Relaxed structures: Fm-3m ZrC(100) on F-43m InP(110)

9 cells of ZrC(100) on 4 of InP(110), with [01-2] along [1-1-1]; the film is strained by +2.1% and −3.7% in the plane and +0.4% along its normal. The learned potential PET-MAD placed the film on the substrate, for up to three pairs of terminations. DFT then relaxed up to 6 Å on each side of the interface, with the rest of the substrate held and the rest of the film rigid, and the same atoms of each slab alone.

The interface (45 C, 44 In, 44 P and 45 Zr atoms), relaxed in r2SCAN+rVV10:
178
Lattice="8.3241 5.886 0 -8.3241 5.886 0 0 0 46.08" pbc="T T F"
P -2.083 4.235 6.695
P 2.079 4.235 6.695
P -2.083 10.121 6.695
P 2.079 10.121 6.695
In -4.165 5.468 7.356
In -0.003 5.468 7.356
In 4.159 5.468 7.356
In -0.003 11.354 7.356
In -2.079 2.93 8.916
In 2.084 2.93 8.916
In -2.079 8.816 8.916
In 2.084 8.816 8.916
P 0.002 1.466 9.016
P -4.16 7.352 9.016
P 0.002 7.352 9.016
P 4.164 7.352 9.016
P -2.08 4.383 11.05
P 2.082 4.383 11.05
P -2.08 10.269 11.05
P 2.082 10.269 11.05
In -4.16 5.865 11.11
In 0.002 5.865 11.11
In 4.164 5.865 11.11
In 0.002 11.752 11.11
P 0 1.472 13.156
In -2.081 2.943 13.156
In 2.081 2.943 13.156
P -4.162 7.357 13.156
P 0 7.358 13.156
P 4.162 7.357 13.156
In -2.081 8.829 13.156
In 2.081 8.829 13.156
In 0 0 15.237
P -6.243 4.414 15.237
P -2.081 4.415 15.237
P 2.081 4.415 15.237
P 6.243 4.414 15.237
In -4.162 5.886 15.237
In 0 5.886 15.237
In 4.162 5.886 15.237
P 0 1.472 17.318
In -2.081 2.943 17.318
In 2.081 2.943 17.318
P -4.162 7.357 17.318
P 0 7.358 17.318
P 4.162 7.357 17.318
In -2.081 8.829 17.318
In 2.081 8.829 17.318
In 0 0 19.399
P -6.243 4.414 19.399
P -2.081 4.415 19.399
P 2.081 4.415 19.399
P 6.243 4.414 19.399
In -4.162 5.886 19.399
In 0 5.886 19.399
In 4.162 5.886 19.399
P 0 1.472 21.48
In -2.081 2.943 21.48
In 2.081 2.943 21.48
P -4.162 7.357 21.48
P 0 7.358 21.48
P 4.162 7.357 21.48
In -2.081 8.829 21.48
In 2.081 8.829 21.48
P 2.101 4.423 23.52
P 6.192 4.442 23.493
In -4.156 5.834 23.541
In 0.008 5.864 23.545
P -2.055 4.379 23.648
In 4.153 5.937 23.572
In 8.278 5.894 23.575
P 2.046 10.323 23.575
P -0.091 7.491 25.507
In -2.27 8.789 25.487
In 1.979 2.929 25.573
P 4.191 7.518 25.59
In 2.047 8.836 25.642
P -0.001 1.368 25.733
P -4.283 7.256 25.652
In -1.973 2.971 25.828
P 6.046 4.319 27.488
P 1.948 4.496 27.48
In 4.078 5.857 27.465
In 0.114 6.239 27.649
In -0.146 11.465 27.693
In -4.207 5.862 27.772
P -1.838 4.445 28.072
P 2.147 9.925 28.065
C -1.452 4.086 29.848
C 2.232 9.348 29.817
C 0.388 6.738 29.873
C 5.008 7.374 29.915
C 1.328 2.149 30.038
C -4.235 6.121 30.003
C -0.51 11.348 30.006
Zr -0.983 1.82 30.098
Zr -3.764 3.751 30.052
Zr 0.942 4.384 30.058
C 3.225 4.785 30.111
Zr 5.485 5.085 30.093
Zr -6.566 5.839 30.119
Zr -1.95 6.467 30.108
Zr 2.726 7.022 30.094
Zr -4.68 8.399 30.115
C -2.374 8.643 30.118
Zr -0.118 9.024 30.068
C -1.001 1.838 32.306
C -3.771 3.792 32.279
C 0.851 4.45 32.325
C -6.534 5.752 32.344
C -1.905 6.39 32.327
C 2.703 7.074 32.295
C -4.688 8.367 32.337
C -0.05 9.027 32.287
Zr 1.321 2.17 32.406
Zr -1.453 4.128 32.377
Zr 3.184 4.776 32.404
C 5.496 5.108 32.364
Zr -4.234 6.081 32.391
Zr 0.396 6.725 32.389
Zr 5.024 7.385 32.394
Zr -2.381 8.706 32.403
Zr 2.238 9.36 32.38
Zr -0.534 11.319 32.393
Zr -0.989 1.832 34.718
C 1.324 2.159 34.718
Zr -3.763 3.794 34.718
C -1.451 4.121 34.718
Zr 0.861 4.448 34.718
C 3.174 4.775 34.718
Zr 5.486 5.102 34.718
Zr -6.538 5.756 34.718
C -4.226 6.083 34.718
Zr -1.913 6.41 34.718
C 0.399 6.737 34.718
Zr 2.711 7.064 34.718
C 5.023 7.391 34.718
Zr -4.688 8.372 34.718
C -2.376 8.699 34.718
Zr -0.064 9.026 34.718
C 2.249 9.353 34.718
C -0.526 11.315 34.718
Zr 1.323 2.161 37.043
Zr -1.452 4.123 37.043
Zr 3.173 4.777 37.043
Zr -4.227 6.085 37.043
Zr 0.398 6.739 37.043
Zr 5.022 7.393 37.043
Zr -2.377 8.701 37.043
Zr 2.248 9.355 37.043
Zr -0.527 11.317 37.043
C -0.992 1.832 37.081
C -3.767 3.794 37.081
C 0.858 4.448 37.081
C 5.482 5.102 37.081
C -6.541 5.756 37.081
C -1.917 6.41 37.081
C 2.708 7.064 37.081
C -4.691 8.372 37.081
C -0.067 9.026 37.081
Zr -0.991 1.832 39.345
Zr -3.766 3.794 39.345
Zr 0.858 4.448 39.345
Zr 5.483 5.102 39.345
Zr -6.541 5.756 39.345
Zr -1.916 6.41 39.345
Zr 2.708 7.064 39.345
Zr -4.691 8.372 39.345
Zr -0.067 9.026 39.345
C 1.324 2.159 39.42
C -1.45 4.121 39.42
C 3.174 4.775 39.42
C -4.225 6.083 39.42
C 0.399 6.737 39.42
C 5.024 7.391 39.42
C -2.375 8.699 39.42
C 2.249 9.353 39.42
C -0.526 11.315 39.42

The strained slab of Fm-3m ZrC(100) alone (45 C and 45 Zr atoms), relaxed in r2SCAN+rVV10:
90
Lattice="8.3241 5.886 0 -8.3241 5.886 0 0 0 23.04" pbc="T T F"
C 1.3 2.158 6.817
C -1.475 4.12 6.817
C 3.15 4.774 6.817
C -4.25 6.082 6.817
C 0.375 6.736 6.817
C 4.999 7.39 6.817
C -2.4 8.698 6.816
C 2.225 9.352 6.817
C -0.55 11.314 6.817
Zr -1.012 1.831 6.88
Zr -3.787 3.793 6.88
Zr 0.837 4.447 6.88
Zr 5.462 5.101 6.88
Zr -6.562 5.755 6.88
Zr -1.937 6.409 6.88
Zr 2.687 7.063 6.88
Zr -4.712 8.371 6.88
Zr -0.087 9.025 6.88
C -1.012 1.831 9.141
C -3.787 3.793 9.141
C 0.837 4.447 9.141
C 5.462 5.101 9.141
C -6.562 5.755 9.141
C -1.937 6.409 9.141
C 2.687 7.063 9.141
C -4.712 8.371 9.141
C -0.088 9.025 9.141
Zr 1.3 2.158 9.175
Zr -1.475 4.12 9.175
Zr 3.15 4.774 9.175
Zr -4.25 6.082 9.175
Zr 0.375 6.736 9.175
Zr 4.999 7.39 9.175
Zr -2.4 8.698 9.175
Zr 2.225 9.352 9.175
Zr -0.55 11.314 9.175
Zr -1.012 1.831 11.521
C 1.3 2.158 11.521
Zr -3.787 3.793 11.521
C -1.475 4.12 11.521
Zr 0.837 4.447 11.521
C 3.15 4.774 11.521
Zr 5.462 5.101 11.521
Zr -6.562 5.755 11.521
C -4.25 6.082 11.521
Zr -1.937 6.409 11.521
C 0.375 6.736 11.521
Zr 2.687 7.063 11.521
C 5 7.39 11.521
Zr -4.712 8.371 11.521
C -2.4 8.698 11.521
Zr -0.087 9.025 11.521
C 2.225 9.352 11.521
C -0.55 11.314 11.521
Zr 1.299 2.16 13.846
Zr -1.476 4.122 13.846
Zr 3.149 4.776 13.846
Zr -4.25 6.084 13.846
Zr 0.374 6.738 13.846
Zr 4.999 7.392 13.846
Zr -2.401 8.7 13.846
Zr 2.224 9.354 13.846
Zr -0.551 11.316 13.846
C -1.016 1.831 13.884
C -3.79 3.793 13.884
C 0.834 4.447 13.884
C 5.459 5.101 13.884
C -6.565 5.755 13.884
C -1.941 6.409 13.884
C 2.684 7.063 13.884
C -4.715 8.371 13.884
C -0.091 9.025 13.884
Zr -1.015 1.831 16.147
Zr -3.79 3.793 16.147
Zr 0.835 4.447 16.147
Zr 5.459 5.101 16.147
Zr -6.565 5.755 16.147
Zr -1.94 6.409 16.147
Zr 2.684 7.063 16.147
Zr -4.715 8.371 16.147
Zr -0.09 9.025 16.147
C 1.3 2.158 16.223
C -1.474 4.12 16.223
C 3.15 4.774 16.223
C -4.249 6.082 16.223
C 0.376 6.736 16.223
C 5 7.39 16.223
C -2.399 8.698 16.223
C 2.225 9.352 16.223
C -0.549 11.314 16.223
